Relaxed surfaces of Ca2CrRe2O12 (Pbcn)

Miller indices refer to the conventional cell with roughly a = 13.9 Å, b = 10.1 Å, c = 10.2 Å. A slab's termination, or an adsorbate's site, needn't be the most stable one. Unless it was free, the lattice is the bulk crystal's, which may come from another functional.

A (100) slab (8 Ca, 4 Cr, 48 O and 8 Re atoms), relaxed in r2SCAN:
68
Lattice="9.9279 0 0 0 10.068 0 0 0 28.4976" pbc="T T F"
O 8.251 4.591 7.487
O 1.677 9.625 7.487
O 8.733 2.014 8.481
O 1.195 7.048 8.481
O 0.825 3.999 8.609
O 9.103 9.033 8.609
Re 9.041 3.709 8.703
Re 0.887 8.743 8.703
Ca 7.348 0.311 9.338
Ca 2.58 5.345 9.338
O 5.812 1.918 9.494
O 4.116 6.952 9.494
O 3.914 3.721 10.017
O 6.014 8.755 10.017
O 8.465 4.214 10.261
O 1.463 9.248 10.261
Cr 4.825 2.521 10.657
Cr 5.103 7.555 10.657
O 3.854 1.342 11.232
O 6.074 6.376 11.232
O 8.349 0.77 11.384
O 1.579 5.804 11.384
O 5.746 3.101 11.884
O 4.182 8.135 11.884
Ca 7.247 4.747 12.195
Ca 2.681 9.781 12.195
O 0.824 1.123 12.791
O 9.104 6.157 12.791
Re 9.041 1.326 12.868
Re 0.887 6.36 12.868
O 8.675 2.996 13.095
O 1.253 8.03 13.095
O 8.409 0.395 14.174
O 1.519 5.429 14.174
O 3.445 0.395 14.324
O 6.483 5.429 14.324
O 3.711 2.996 15.403
O 6.217 8.03 15.403
Re 4.077 1.326 15.63
Re 5.851 6.36 15.63
O 5.788 1.123 15.707
O 4.14 6.157 15.707
Ca 2.283 4.747 16.303
Ca 7.645 9.781 16.303
O 0.782 3.101 16.614
O 9.146 8.135 16.614
O 3.385 0.77 17.113
O 6.543 5.804 17.113
O 8.818 1.342 17.265
O 1.11 6.376 17.265
Cr 9.789 2.521 17.841
Cr 0.139 7.555 17.841
O 3.501 4.214 18.236
O 6.427 9.248 18.236
O 8.878 3.721 18.481
O 1.05 8.755 18.481
O 0.848 1.918 19.003
O 9.08 6.952 19.003
Ca 2.384 0.311 19.16
Ca 7.544 5.345 19.16
Re 4.077 3.709 19.795
Re 5.851 8.743 19.795
O 5.789 3.999 19.888
O 4.139 9.033 19.888
O 3.769 2.014 20.016
O 6.159 7.048 20.016
O 3.287 4.591 21.01
O 6.641 9.625 21.01
